Relaxed structures from a DFT study of these cases:
- a 2-atom Au cluster on Ru(0001), with a quarter layer of O in hcp hollows (2×2)
- a single Au adatom on Ru(0001), with a quarter layer of O in hcp hollows (2×2)
- a 3-atom Au cluster on Ru(0001), with a quarter layer of O in hcp hollows (2×2)
- a 4-atom Au cluster on Ru(0001), with a quarter layer of O in hcp hollows (2×2)
- a 5-atom Au cluster on Ru(0001), with a quarter layer of O in hcp hollows (2×2)
- a 6-atom Au cluster on Ru(0001), with a quarter layer of O in hcp hollows (2×2)

They can include metastable forms and reference structures, such as a clean host or a free molecule. Learned potentials proposed many of the starting structures, and made any amorphous part.

A slab (Au3O4Ru64), relaxed in r2SCAN+rVV10 with the first 32 atoms held:
71
Lattice="10.788 0 0 -5.394 9.3427 0 0 0 26" pbc="T T F"
Ru -0.004 1.56 2
Ru 2.693 1.56 2
Ru 5.39 1.56 2
Ru 8.087 1.56 2
Ru -1.353 3.896 2
Ru 1.344 3.896 2
Ru 4.041 3.896 2
Ru 6.738 3.896 2
Ru -2.701 6.231 2
Ru -0.004 6.231 2
Ru 2.693 6.231 2
Ru 5.39 6.231 2
Ru -4.05 8.567 2
Ru -1.353 8.567 2
Ru 1.344 8.567 2
Ru 4.041 8.567 2
Ru 1.344 0.781 4.126
Ru 4.041 0.781 4.126
Ru 6.738 0.781 4.126
Ru 9.435 0.781 4.126
Ru -0.004 3.117 4.126
Ru 2.693 3.117 4.126
Ru 5.39 3.117 4.126
Ru 8.087 3.117 4.126
Ru -1.353 5.453 4.126
Ru 1.344 5.453 4.126
Ru 4.041 5.453 4.126
Ru 6.738 5.453 4.126
Ru -2.701 7.788 4.126
Ru -0.004 7.788 4.126
Ru 2.693 7.788 4.126
Ru 5.39 7.788 4.126
Ru -0.005 1.563 6.219
Ru 5.389 1.56 6.239
Ru -2.698 6.229 6.22
Ru 2.689 6.229 6.22
Ru 2.693 1.535 6.272
Ru 8.086 1.535 6.272
Ru -1.335 3.906 6.251
Ru 1.326 3.906 6.25
Ru 4.063 3.907 6.272
Ru 6.716 3.908 6.271
Ru -0.004 6.211 6.251
Ru 5.39 6.197 6.274
Ru -4.02 8.584 6.274
Ru -1.374 8.58 6.271
Ru 1.366 8.579 6.272
Ru 4.011 8.584 6.273
Ru 2.694 3.116 8.267
Ru 8.085 3.116 8.267
Ru -0.004 3.229 8.33
Ru -1.255 5.396 8.33
Ru 1.247 5.396 8.33
Ru -0.004 7.79 8.267
Ru 5.39 7.788 8.303
Ru 3.976 0.743 8.371
Ru 6.804 0.743 8.371
Ru 1.423 0.763 8.38
Ru 9.357 0.764 8.38
Ru 5.39 3.193 8.371
Ru 4.096 5.393 8.381
Ru 6.684 5.394 8.38
Ru -2.678 7.865 8.38
Ru 2.669 7.865 8.38
O 5.39 1.56 9.518
O -0.004 1.671 9.485
O -2.605 6.176 9.485
O 2.597 6.176 9.485
Au 5.39 6.179 10.63
Au -4.005 8.593 10.63
Au 3.996 8.593 10.629

A slab (Au3O4Ru64), relaxed in r2SCAN+rVV10 with the first 32 atoms held:
71
Lattice="10.788 0 0 -5.394 9.3427 0 0 0 26" pbc="T T F"
Ru -0.004 1.56 2
Ru 2.693 1.56 2
Ru 5.39 1.56 2
Ru 8.087 1.56 2
Ru -1.353 3.896 2
Ru 1.344 3.896 2
Ru 4.041 3.896 2
Ru 6.738 3.896 2
Ru -2.701 6.231 2
Ru -0.004 6.231 2
Ru 2.693 6.231 2
Ru 5.39 6.231 2
Ru -4.05 8.567 2
Ru -1.353 8.567 2
Ru 1.344 8.567 2
Ru 4.041 8.567 2
Ru 1.344 0.781 4.126
Ru 4.041 0.781 4.126
Ru 6.738 0.781 4.126
Ru 9.435 0.781 4.126
Ru -0.004 3.117 4.126
Ru 2.693 3.117 4.126
Ru 5.39 3.117 4.126
Ru 8.087 3.117 4.126
Ru -1.353 5.453 4.126
Ru 1.344 5.453 4.126
Ru 4.041 5.453 4.126
Ru 6.738 5.453 4.126
Ru -2.701 7.788 4.126
Ru -0.004 7.788 4.126
Ru 2.693 7.788 4.126
Ru 5.39 7.788 4.126
Ru -0.002 1.563 6.219
Ru 5.392 1.554 6.22
Ru -2.692 6.238 6.227
Ru 2.684 6.229 6.221
Ru 2.694 1.541 6.267
Ru 8.086 1.527 6.266
Ru -1.318 3.906 6.276
Ru 1.321 3.901 6.273
Ru 4.062 3.915 6.28
Ru 6.71 3.905 6.251
Ru -0.007 6.207 6.269
Ru 5.38 6.208 6.277
Ru -4.03 8.583 6.266
Ru -1.375 8.586 6.26
Ru 1.369 8.581 6.269
Ru 4.019 8.576 6.272
Ru 2.681 3.121 8.282
Ru 8.083 3.111 8.26
Ru 6.685 5.435 8.338
Ru -0.006 7.788 8.266
Ru 5.388 7.795 8.276
Ru -2.702 7.912 8.345
Ru 1.433 0.735 8.356
Ru 3.967 0.742 8.354
Ru 6.829 0.728 8.361
Ru 9.358 0.727 8.365
Ru -0.011 3.19 8.431
Ru 5.387 3.175 8.355
Ru -1.275 5.424 8.388
Ru 1.279 5.414 8.363
Ru 4.12 5.403 8.414
Ru 2.691 7.873 8.367
O 0.03 1.481 9.513
O 5.4 1.515 9.492
O 2.665 6.249 9.511
O -2.696 6.33 9.475
Au -1.625 3.817 10.561
Au 5.593 4.604 10.599
Au 7.335 3.89 12.41

A slab (Au3O4Ru64), relaxed in r2SCAN+rVV10 with the first 32 atoms held:
71
Lattice="10.788 0 0 -5.394 9.3427 0 0 0 26" pbc="T T F"
Ru -0.004 1.56 2
Ru 2.693 1.56 2
Ru 5.39 1.56 2
Ru 8.087 1.56 2
Ru -1.353 3.896 2
Ru 1.344 3.896 2
Ru 4.041 3.896 2
Ru 6.738 3.896 2
Ru -2.701 6.231 2
Ru -0.004 6.231 2
Ru 2.693 6.231 2
Ru 5.39 6.231 2
Ru -4.05 8.567 2
Ru -1.353 8.567 2
Ru 1.344 8.567 2
Ru 4.041 8.567 2
Ru 1.344 0.781 4.126
Ru 4.041 0.781 4.126
Ru 6.738 0.781 4.126
Ru 9.435 0.781 4.126
Ru -0.004 3.117 4.126
Ru 2.693 3.117 4.126
Ru 5.39 3.117 4.126
Ru 8.087 3.117 4.126
Ru -1.353 5.453 4.126
Ru 1.344 5.453 4.126
Ru 4.041 5.453 4.126
Ru 6.738 5.453 4.126
Ru -2.701 7.788 4.126
Ru -0.004 7.788 4.126
Ru 2.693 7.788 4.126
Ru 5.39 7.788 4.126
Ru -0.004 1.565 6.222
Ru 5.39 1.554 6.233
Ru -2.7 6.229 6.214
Ru 2.692 6.229 6.214
Ru 2.693 1.54 6.27
Ru 8.087 1.541 6.271
Ru -1.334 3.911 6.26
Ru 1.324 3.912 6.259
Ru 4.067 3.909 6.272
Ru 6.711 3.91 6.27
Ru -0.004 6.212 6.261
Ru 5.39 6.21 6.277
Ru -4.017 8.577 6.276
Ru -1.376 8.575 6.269
Ru 1.366 8.573 6.27
Ru 4.008 8.579 6.274
Ru 2.692 3.12 8.268
Ru 8.086 3.12 8.268
Ru -0.005 3.238 8.341
Ru -1.269 5.406 8.349
Ru 1.262 5.407 8.348
Ru -0.005 7.791 8.273
Ru 5.389 7.794 8.296
Ru 3.978 0.743 8.366
Ru 6.803 0.742 8.367
Ru 1.422 0.756 8.378
Ru 9.361 0.758 8.377
Ru 5.389 3.208 8.371
Ru 4.125 5.401 8.365
Ru 6.656 5.403 8.365
Ru -2.691 7.854 8.395
Ru 2.682 7.854 8.394
O 5.391 1.566 9.51
O -0.002 1.668 9.475
O -2.674 6.159 9.503
O 2.668 6.159 9.502
Au -3.977 8.594 10.598
Au 3.961 8.601 10.598
Au 5.386 8.524 12.785

A slab (Au3O4Ru64), relaxed in RPBE with the first 32 atoms held:
71
Lattice="10.788 0 0 -5.394 9.3427 0 0 0 26" pbc="T T F"
Ru -0.004 1.56 2
Ru 2.693 1.56 2
Ru 5.39 1.56 2
Ru 8.087 1.56 2
Ru -1.353 3.896 2
Ru 1.344 3.896 2
Ru 4.041 3.896 2
Ru 6.738 3.896 2
Ru -2.701 6.231 2
Ru -0.004 6.231 2
Ru 2.693 6.231 2
Ru 5.39 6.231 2
Ru -4.05 8.567 2
Ru -1.353 8.567 2
Ru 1.344 8.567 2
Ru 4.041 8.567 2
Ru 1.344 0.781 4.126
Ru 4.041 0.781 4.126
Ru 6.738 0.781 4.126
Ru 9.435 0.781 4.126
Ru -0.004 3.117 4.126
Ru 2.693 3.117 4.126
Ru 5.39 3.117 4.126
Ru 8.087 3.117 4.126
Ru -1.353 5.453 4.126
Ru 1.344 5.453 4.126
Ru 4.041 5.453 4.126
Ru 6.738 5.453 4.126
Ru -2.701 7.788 4.126
Ru -0.004 7.788 4.126
Ru 2.693 7.788 4.126
Ru 5.39 7.788 4.126
Ru 2.698 1.539 6.329
Ru 8.088 1.536 6.319
Ru -0.006 1.56 6.264
Ru 5.387 1.561 6.269
Ru -1.331 3.901 6.307
Ru 1.33 3.904 6.312
Ru 4.062 3.902 6.329
Ru 6.719 3.902 6.327
Ru -2.701 6.231 6.28
Ru 0.002 6.209 6.307
Ru 2.692 6.232 6.264
Ru 5.387 6.211 6.318
Ru -4.034 8.579 6.318
Ru -1.368 8.58 6.327
Ru 1.366 8.577 6.319
Ru 4.025 8.576 6.324
Ru 2.694 3.116 8.372
Ru 8.094 3.112 8.357
Ru -0.003 3.205 8.443
Ru -1.253 5.395 8.425
Ru 1.269 5.407 8.443
Ru 0.004 7.785 8.357
Ru 5.395 7.785 8.398
Ru 6.811 0.74 8.455
Ru 9.354 0.739 8.456
Ru 1.383 0.771 8.465
Ru 3.987 0.75 8.501
Ru 5.39 3.179 8.501
Ru 4.069 5.424 8.466
Ru 6.694 5.41 8.463
Ru -2.687 7.848 8.463
Ru 2.688 7.88 8.456
O -0.07 1.616 9.644
O -2.597 6.171 9.612
O 2.612 6.26 9.644
O 5.443 1.529 9.672
Au 5.369 4.857 10.779
Au -2.871 9.272 10.779
Au 5.735 7.589 11.063

A slab (Au3O4Ru64), relaxed in PBEsol with the first 32 atoms held:
71
Lattice="10.788 0 0 -5.394 9.3427 0 0 0 26" pbc="T T F"
Ru -0.004 1.56 2
Ru 2.693 1.56 2
Ru 5.39 1.56 2
Ru 8.087 1.56 2
Ru -1.353 3.896 2
Ru 1.344 3.896 2
Ru 4.041 3.896 2
Ru 6.738 3.896 2
Ru -2.701 6.231 2
Ru -0.004 6.231 2
Ru 2.693 6.231 2
Ru 5.39 6.231 2
Ru -4.05 8.567 2
Ru -1.353 8.567 2
Ru 1.344 8.567 2
Ru 4.041 8.567 2
Ru 1.344 0.781 4.126
Ru 4.041 0.781 4.126
Ru 6.738 0.781 4.126
Ru 9.435 0.781 4.126
Ru -0.004 3.117 4.126
Ru 2.693 3.117 4.126
Ru 5.39 3.117 4.126
Ru 8.087 3.117 4.126
Ru -1.353 5.453 4.126
Ru 1.344 5.453 4.126
Ru 4.041 5.453 4.126
Ru 6.738 5.453 4.126
Ru -2.701 7.788 4.126
Ru -0.004 7.788 4.126
Ru 2.693 7.788 4.126
Ru 5.39 7.788 4.126
Ru -0.009 1.562 6.217
Ru 5.387 1.561 6.223
Ru -2.698 6.229 6.228
Ru 2.688 6.234 6.217
Ru 2.698 1.538 6.266
Ru 8.088 1.534 6.261
Ru -1.328 3.902 6.251
Ru 1.328 3.905 6.255
Ru 4.063 3.902 6.266
Ru 6.717 3.901 6.264
Ru 0.002 6.206 6.251
Ru 5.386 6.208 6.25
Ru -4.032 8.582 6.25
Ru -1.368 8.582 6.264
Ru 1.367 8.579 6.261
Ru 4.019 8.58 6.26
Ru 6.812 0.739 8.347
Ru 9.35 0.736 8.347
Ru 1.385 0.769 8.344
Ru 2.695 3.116 8.272
Ru 8.094 3.113 8.26
Ru -0.001 3.208 8.337
Ru -1.248 5.392 8.322
Ru 1.267 5.405 8.338
Ru 4.073 5.423 8.344
Ru 6.692 5.41 8.342
Ru -2.687 7.85 8.342
Ru 0.003 7.784 8.26
Ru 5.395 7.785 8.278
Ru 2.689 7.885 8.347
Ru 3.979 0.747 8.387
Ru 5.388 3.188 8.387
O -2.609 6.178 9.445
O 5.431 1.536 9.501
O -0.06 1.603 9.478
O 2.628 6.259 9.478
Au 5.373 4.887 10.575
Au -2.894 9.254 10.575
Au 5.848 7.524 10.821

A slab (Au3O4Ru64), relaxed in RPBE with the first 32 atoms held:
71
Lattice="10.788 0 0 -5.394 9.3427 0 0 0 26" pbc="T T F"
Ru -0.004 1.56 2
Ru 2.693 1.56 2
Ru 5.39 1.56 2
Ru 8.087 1.56 2
Ru -1.353 3.896 2
Ru 1.344 3.896 2
Ru 4.041 3.896 2
Ru 6.738 3.896 2
Ru -2.701 6.231 2
Ru -0.004 6.231 2
Ru 2.693 6.231 2
Ru 5.39 6.231 2
Ru -4.05 8.567 2
Ru -1.353 8.567 2
Ru 1.344 8.567 2
Ru 4.041 8.567 2
Ru 1.344 0.781 4.126
Ru 4.041 0.781 4.126
Ru 6.738 0.781 4.126
Ru 9.435 0.781 4.126
Ru -0.004 3.117 4.126
Ru 2.693 3.117 4.126
Ru 5.39 3.117 4.126
Ru 8.087 3.117 4.126
Ru -1.353 5.453 4.126
Ru 1.344 5.453 4.126
Ru 4.041 5.453 4.126
Ru 6.738 5.453 4.126
Ru -2.701 7.788 4.126
Ru -0.004 7.788 4.126
Ru 2.693 7.788 4.126
Ru 5.39 7.788 4.126
Ru 2.694 1.545 6.315
Ru 8.086 1.534 6.319
Ru -0.003 1.564 6.26
Ru 5.392 1.558 6.261
Ru -1.323 3.903 6.334
Ru 1.324 3.898 6.326
Ru 4.059 3.913 6.336
Ru 6.715 3.904 6.311
Ru -2.695 6.234 6.27
Ru -0.009 6.21 6.322
Ru 2.685 6.228 6.262
Ru 5.381 6.21 6.334
Ru -4.034 8.581 6.314
Ru -1.37 8.583 6.308
Ru 1.366 8.579 6.319
Ru 4.022 8.574 6.324
Ru 1.425 0.739 8.448
Ru 3.975 0.746 8.446
Ru 2.681 3.12 8.373
Ru 8.085 3.112 8.365
Ru 6.692 5.44 8.449
Ru -0.005 7.788 8.355
Ru 5.389 7.795 8.367
Ru -2.701 7.906 8.431
Ru 6.822 0.731 8.455
Ru 9.366 0.731 8.462
Ru -0.009 3.181 8.543
Ru 5.387 3.166 8.463
Ru -1.281 5.428 8.495
Ru 1.286 5.418 8.459
Ru 4.109 5.409 8.524
Ru 2.691 7.864 8.463
O 5.398 1.5 9.639
O -2.692 6.355 9.621
O 0.039 1.466 9.665
O 2.655 6.255 9.667
Au -1.632 3.812 10.746
Au 5.588 4.607 10.775
Au 7.338 3.949 12.696

A slab (Au3O4Ru64), relaxed in PBEsol with the first 32 atoms held:
71
Lattice="10.788 0 0 -5.394 9.3427 0 0 0 26" pbc="T T F"
Ru -0.004 1.56 2
Ru 2.693 1.56 2
Ru 5.39 1.56 2
Ru 8.087 1.56 2
Ru -1.353 3.896 2
Ru 1.344 3.896 2
Ru 4.041 3.896 2
Ru 6.738 3.896 2
Ru -2.701 6.231 2
Ru -0.004 6.231 2
Ru 2.693 6.231 2
Ru 5.39 6.231 2
Ru -4.05 8.567 2
Ru -1.353 8.567 2
Ru 1.344 8.567 2
Ru 4.041 8.567 2
Ru 1.344 0.781 4.126
Ru 4.041 0.781 4.126
Ru 6.738 0.781 4.126
Ru 9.435 0.781 4.126
Ru -0.004 3.117 4.126
Ru 2.693 3.117 4.126
Ru 5.39 3.117 4.126
Ru 8.087 3.117 4.126
Ru -1.353 5.453 4.126
Ru 1.344 5.453 4.126
Ru 4.041 5.453 4.126
Ru 6.738 5.453 4.126
Ru -2.701 7.788 4.126
Ru -0.004 7.788 4.126
Ru 2.693 7.788 4.126
Ru 5.39 7.788 4.126
Ru -0.003 1.563 6.215
Ru 5.391 1.555 6.215
Ru 6.712 3.904 6.244
Ru -2.693 6.237 6.222
Ru 2.685 6.229 6.217
Ru 2.694 1.542 6.257
Ru 8.086 1.528 6.256
Ru -1.32 3.905 6.266
Ru 1.323 3.9 6.265
Ru 4.061 3.914 6.271
Ru -0.006 6.209 6.26
Ru 5.38 6.21 6.268
Ru -4.031 8.582 6.256
Ru -1.372 8.585 6.251
Ru 1.368 8.58 6.259
Ru 4.021 8.575 6.263
Ru 1.427 0.738 8.341
Ru 3.97 0.744 8.338
Ru 6.824 0.729 8.345
Ru 2.681 3.12 8.272
Ru 8.083 3.11 8.251
Ru 5.387 3.17 8.344
Ru 1.283 5.416 8.35
Ru 6.69 5.438 8.326
Ru -0.005 7.788 8.255
Ru 5.389 7.795 8.266
Ru -2.702 7.908 8.329
Ru 9.361 0.729 8.35
Ru -0.012 3.187 8.417
Ru -1.279 5.428 8.373
Ru 4.117 5.405 8.402
Ru 2.691 7.868 8.352
O 0.028 1.482 9.496
O 5.399 1.511 9.473
O 2.665 6.25 9.495
O -2.694 6.331 9.459
Au -1.633 3.825 10.534
Au 5.6 4.604 10.572
Au 7.347 3.95 12.39

A slab (Au4O4Ru64), relaxed in r2SCAN+rVV10 with the first 32 atoms held:
72
Lattice="10.788 0 0 -5.394 9.3427 0 0 0 26" pbc="T T F"
Ru -0.004 1.56 2
Ru 2.693 1.56 2
Ru 5.39 1.56 2
Ru 8.087 1.56 2
Ru -1.353 3.896 2
Ru 1.344 3.896 2
Ru 4.041 3.896 2
Ru 6.738 3.896 2
Ru -2.701 6.231 2
Ru -0.004 6.231 2
Ru 2.693 6.231 2
Ru 5.39 6.231 2
Ru -4.05 8.567 2
Ru -1.353 8.567 2
Ru 1.344 8.567 2
Ru 4.041 8.567 2
Ru 1.344 0.781 4.126
Ru 4.041 0.781 4.126
Ru 6.738 0.781 4.126
Ru 9.435 0.781 4.126
Ru -0.004 3.117 4.126
Ru 2.693 3.117 4.126
Ru 5.39 3.117 4.126
Ru 8.087 3.117 4.126
Ru -1.353 5.453 4.126
Ru 1.344 5.453 4.126
Ru 4.041 5.453 4.126
Ru 6.738 5.453 4.126
Ru -2.701 7.788 4.126
Ru -0.004 7.788 4.126
Ru 2.693 7.788 4.126
Ru 5.39 7.788 4.126
Ru -0.012 1.558 6.227
Ru 5.393 1.558 6.227
Ru -2.703 6.232 6.247
Ru 2.69 6.239 6.228
Ru 2.691 1.535 6.255
Ru 8.085 1.536 6.258
Ru -1.336 3.914 6.273
Ru 1.32 3.91 6.254
Ru 4.062 3.91 6.255
Ru 6.718 3.914 6.272
Ru -0.012 6.207 6.273
Ru 5.394 6.207 6.273
Ru -4.026 8.575 6.273
Ru -1.379 8.575 6.272
Ru 1.364 8.58 6.258
Ru 4.018 8.58 6.257
Ru 1.388 0.744 8.347
Ru 3.993 0.744 8.348
Ru 6.83 0.728 8.342
Ru 9.339 0.727 8.342
Ru 2.692 3.118 8.285
Ru 8.086 3.115 8.274
Ru -0.016 3.178 8.348
Ru 5.398 3.178 8.348
Ru 1.286 5.433 8.348
Ru 4.095 5.433 8.348
Ru -0.003 7.79 8.274
Ru 5.387 7.79 8.274
Ru 2.692 7.898 8.342
Ru -1.283 5.412 8.405
Ru 6.665 5.412 8.405
Ru -2.703 7.872 8.405
O -0.075 1.521 9.48
O 5.455 1.522 9.48
O -2.703 6.232 9.527
O 2.691 6.311 9.48
Au 2.69 0.36 10.611
Au 0.308 4.494 10.612
Au 5.077 4.496 10.611
Au 2.693 3.115 10.904

A slab (Au4O4Ru64), relaxed in r2SCAN+rVV10 with the first 32 atoms held:
72
Lattice="10.788 0 0 -5.394 9.3427 0 0 0 26" pbc="T T F"
Ru -0.004 1.56 2
Ru 2.693 1.56 2
Ru 5.39 1.56 2
Ru 8.087 1.56 2
Ru -1.353 3.896 2
Ru 1.344 3.896 2
Ru 4.041 3.896 2
Ru 6.738 3.896 2
Ru -2.701 6.231 2
Ru -0.004 6.231 2
Ru 2.693 6.231 2
Ru 5.39 6.231 2
Ru -4.05 8.567 2
Ru -1.353 8.567 2
Ru 1.344 8.567 2
Ru 4.041 8.567 2
Ru 1.344 0.781 4.126
Ru 4.041 0.781 4.126
Ru 6.738 0.781 4.126
Ru 9.435 0.781 4.126
Ru -0.004 3.117 4.126
Ru 2.693 3.117 4.126
Ru 5.39 3.117 4.126
Ru 8.087 3.117 4.126
Ru -1.353 5.453 4.126
Ru 1.344 5.453 4.126
Ru 4.041 5.453 4.126
Ru 6.738 5.453 4.126
Ru -2.701 7.788 4.126
Ru -0.004 7.788 4.126
Ru 2.693 7.788 4.126
Ru 5.39 7.788 4.126
Ru -0.006 1.565 6.224
Ru 5.397 1.564 6.233
Ru -2.698 6.227 6.224
Ru 2.691 6.23 6.223
Ru 2.7 1.53 6.276
Ru 8.089 1.536 6.263
Ru -1.329 3.908 6.252
Ru 1.325 3.907 6.257
Ru 4.058 3.906 6.271
Ru 6.718 3.909 6.262
Ru -0.003 6.209 6.258
Ru 5.389 6.194 6.273
Ru -4.03 8.577 6.256
Ru -1.375 8.588 6.275
Ru 1.362 8.575 6.271
Ru 4.008 8.585 6.272
Ru 1.4 0.756 8.349
Ru 2.696 3.122 8.275
Ru 8.086 3.117 8.261
Ru 0 3.228 8.339
Ru -1.255 5.4 8.339
Ru 1.252 5.399 8.342
Ru -2.695 7.849 8.35
Ru 0.002 7.789 8.275
Ru 5.383 7.784 8.281
Ru 3.969 0.739 8.414
Ru 6.802 0.749 8.363
Ru 9.36 0.767 8.374
Ru 5.394 3.189 8.363
Ru 4.108 5.4 8.402
Ru 6.689 5.394 8.373
Ru 2.68 7.872 8.402
O 5.418 1.577 9.521
O -0.003 1.651 9.487
O -2.623 6.187 9.487
O 2.595 6.175 9.502
Au 5.462 6.229 10.594
Au 4.074 8.631 10.594
Au -2.853 9.258 10.611
Au -4.657 8.217 12.284

A slab (Au4O4Ru64), relaxed in r2SCAN+rVV10 with the first 32 atoms held:
72
Lattice="10.788 0 0 -5.394 9.3427 0 0 0 26" pbc="T T F"
Ru -0.004 1.56 2
Ru 2.693 1.56 2
Ru 5.39 1.56 2
Ru 8.087 1.56 2
Ru -1.353 3.896 2
Ru 1.344 3.896 2
Ru 4.041 3.896 2
Ru 6.738 3.896 2
Ru -2.701 6.231 2
Ru -0.004 6.231 2
Ru 2.693 6.231 2
Ru 5.39 6.231 2
Ru -4.05 8.567 2
Ru -1.353 8.567 2
Ru 1.344 8.567 2
Ru 4.041 8.567 2
Ru 1.344 0.781 4.126
Ru 4.041 0.781 4.126
Ru 6.738 0.781 4.126
Ru 9.435 0.781 4.126
Ru -0.004 3.117 4.126
Ru 2.693 3.117 4.126
Ru 5.39 3.117 4.126
Ru 8.087 3.117 4.126
Ru -1.353 5.453 4.126
Ru 1.344 5.453 4.126
Ru 4.041 5.453 4.126
Ru 6.738 5.453 4.126
Ru -2.701 7.788 4.126
Ru -0.004 7.788 4.126
Ru 2.693 7.788 4.126
Ru 5.39 7.788 4.126
Ru 0 1.557 6.219
Ru 5.386 1.557 6.219
Ru -2.701 6.236 6.22
Ru 2.693 6.231 6.247
Ru 2.693 1.537 6.252
Ru 8.087 1.525 6.273
Ru -1.323 3.913 6.273
Ru 1.323 3.907 6.265
Ru 4.063 3.906 6.266
Ru 6.708 3.913 6.273
Ru -0.005 6.207 6.266
Ru 5.391 6.207 6.266
Ru -4.03 8.578 6.252
Ru -1.372 8.578 6.252
Ru 1.365 8.58 6.266
Ru 4.021 8.58 6.265
Ru 1.439 0.727 8.335
Ru 3.946 0.726 8.335
Ru 2.692 3.118 8.265
Ru 8.087 3.117 8.291
Ru -0.003 7.788 8.265
Ru 5.388 7.788 8.266
Ru -2.701 7.899 8.335
Ru 6.795 0.728 8.384
Ru 9.377 0.727 8.385
Ru 0.014 3.195 8.385
Ru 5.373 3.195 8.385
Ru -1.278 5.43 8.384
Ru 1.28 5.416 8.369
Ru 4.103 5.417 8.369
Ru 6.663 5.429 8.385
Ru 2.693 7.862 8.369
O 0.09 1.505 9.493
O 5.292 1.504 9.493
O 2.69 6.232 9.52
O -2.702 6.343 9.493
Au 8.085 1.438 10.62
Au -1.247 3.958 10.621
Au 6.627 3.96 10.622
Au 8.085 3.119 12.728

A slab (Au4O4Ru64), relaxed in RPBE with the first 32 atoms held:
72
Lattice="10.788 0 0 -5.394 9.3427 0 0 0 26" pbc="T T F"
Ru -0.004 1.56 2
Ru 2.693 1.56 2
Ru 5.39 1.56 2
Ru 8.087 1.56 2
Ru -1.353 3.896 2
Ru 1.344 3.896 2
Ru 4.041 3.896 2
Ru 6.738 3.896 2
Ru -2.701 6.231 2
Ru -0.004 6.231 2
Ru 2.693 6.231 2
Ru 5.39 6.231 2
Ru -4.05 8.567 2
Ru -1.353 8.567 2
Ru 1.344 8.567 2
Ru 4.041 8.567 2
Ru 1.344 0.781 4.126
Ru 4.041 0.781 4.126
Ru 6.738 0.781 4.126
Ru 9.435 0.781 4.126
Ru -0.004 3.117 4.126
Ru 2.693 3.117 4.126
Ru 5.39 3.117 4.126
Ru 8.087 3.117 4.126
Ru -1.353 5.453 4.126
Ru 1.344 5.453 4.126
Ru 4.041 5.453 4.126
Ru 6.738 5.453 4.126
Ru -2.701 7.788 4.126
Ru -0.004 7.788 4.126
Ru 2.693 7.788 4.126
Ru 5.39 7.788 4.126
Ru 2.693 1.541 6.316
Ru 8.087 1.541 6.302
Ru -0.004 1.559 6.272
Ru 5.391 1.559 6.272
Ru -1.335 3.91 6.324
Ru 1.329 3.904 6.316
Ru 4.058 3.904 6.316
Ru 6.722 3.91 6.324
Ru -2.701 6.231 6.285
Ru -0.007 6.209 6.325
Ru 2.694 6.232 6.273
Ru 5.394 6.209 6.325
Ru -4.028 8.574 6.325
Ru -1.373 8.574 6.325
Ru 1.361 8.576 6.302
Ru 4.025 8.576 6.302
Ru 6.827 0.73 8.427
Ru 9.348 0.731 8.427
Ru 2.693 3.116 8.404
Ru 8.087 3.114 8.361
Ru -0.002 7.789 8.361
Ru 5.388 7.789 8.361
Ru 2.693 7.889 8.428
Ru 1.384 0.743 8.454
Ru 4.003 0.743 8.454
Ru -0.017 3.169 8.454
Ru 5.404 3.169 8.454
Ru -1.293 5.418 8.498
Ru 1.293 5.438 8.454
Ru 4.094 5.437 8.454
Ru 6.68 5.418 8.498
Ru -2.701 7.856 8.499
O -0.088 1.51 9.626
O 5.476 1.51 9.626
O 2.694 6.329 9.626
O -2.7 6.23 9.678
Au 2.694 0.303 10.779
Au 0.259 4.522 10.78
Au 5.129 4.522 10.78
Au 2.694 3.115 11.112

A slab (Au4O4Ru64), relaxed in PBEsol with the first 32 atoms held:
72
Lattice="10.788 0 0 -5.394 9.3427 0 0 0 26" pbc="T T F"
Ru -0.004 1.56 2
Ru 2.693 1.56 2
Ru 5.39 1.56 2
Ru 8.087 1.56 2
Ru -1.353 3.896 2
Ru 1.344 3.896 2
Ru 4.041 3.896 2
Ru 6.738 3.896 2
Ru -2.701 6.231 2
Ru -0.004 6.231 2
Ru 2.693 6.231 2
Ru 5.39 6.231 2
Ru -4.05 8.567 2
Ru -1.353 8.567 2
Ru 1.344 8.567 2
Ru 4.041 8.567 2
Ru 1.344 0.781 4.126
Ru 4.041 0.781 4.126
Ru 6.738 0.781 4.126
Ru 9.435 0.781 4.126
Ru -0.004 3.117 4.126
Ru 2.693 3.117 4.126
Ru 5.39 3.117 4.126
Ru 8.087 3.117 4.126
Ru -1.353 5.453 4.126
Ru 1.344 5.453 4.126
Ru 4.041 5.453 4.126
Ru 6.738 5.453 4.126
Ru -2.701 7.788 4.126
Ru -0.004 7.788 4.126
Ru 2.693 7.788 4.126
Ru 5.39 7.788 4.126
Ru 2.693 1.536 6.248
Ru 8.087 1.537 6.247
Ru -0.009 1.556 6.221
Ru 5.395 1.557 6.221
Ru 1.324 3.907 6.248
Ru 4.063 3.907 6.248
Ru -2.701 6.231 6.241
Ru 2.693 6.237 6.221
Ru 1.364 8.577 6.248
Ru 4.023 8.578 6.247
Ru -1.335 3.912 6.265
Ru 6.722 3.912 6.265
Ru -0.01 6.208 6.265
Ru 5.397 6.208 6.265
Ru -4.026 8.572 6.265
Ru -1.375 8.572 6.265
Ru 1.386 0.744 8.335
Ru 4.001 0.744 8.335
Ru 6.83 0.729 8.324
Ru 9.345 0.729 8.324
Ru 2.693 3.116 8.279
Ru 8.087 3.114 8.264
Ru -0.016 3.17 8.335
Ru 5.402 3.17 8.335
Ru 1.292 5.436 8.335
Ru 4.094 5.435 8.335
Ru -0.001 7.789 8.264
Ru 5.388 7.789 8.264
Ru 2.693 7.893 8.324
Ru -1.283 5.412 8.392
Ru 6.67 5.413 8.393
Ru -2.701 7.867 8.393
O -0.075 1.518 9.463
O 5.462 1.518 9.463
O -2.7 6.23 9.51
O 2.694 6.314 9.464
Au 2.693 0.379 10.583
Au 0.327 4.483 10.583
Au 5.062 4.484 10.583
Au 2.695 3.115 10.877
